Relaxed crystal structures

SiTe3 (Pnma), relaxed in r2SCAN+rVV10:
{"group": "Pnma", "cell": {"a": 6.473, "b": 11.292, "c": 7.336}, "sites": [["Si", "4c", 0.0128, 0.25, 0.0867], ["Te", "4c", 0.1197, 0.25, 0.4174], ["Te", "8d", 0.1379, 0.0727, 0.9059]]}

GeSi7 (I-43m), relaxed in r2SCAN+rVV10:
{"group": "I-43m", "cell": {"a": 10.912}, "sites": [["Si", "2a", 0, 0, 0], ["Ge", "8c", 0.1259, 0.1259, 0.1259], ["Si", "24g", 0.2518, 0.2518, -0.0024], ["Si", "6b", 0, 0.5, 0.5], ["Si", "24g", 0.3749, 0.3749, 0.124]]}
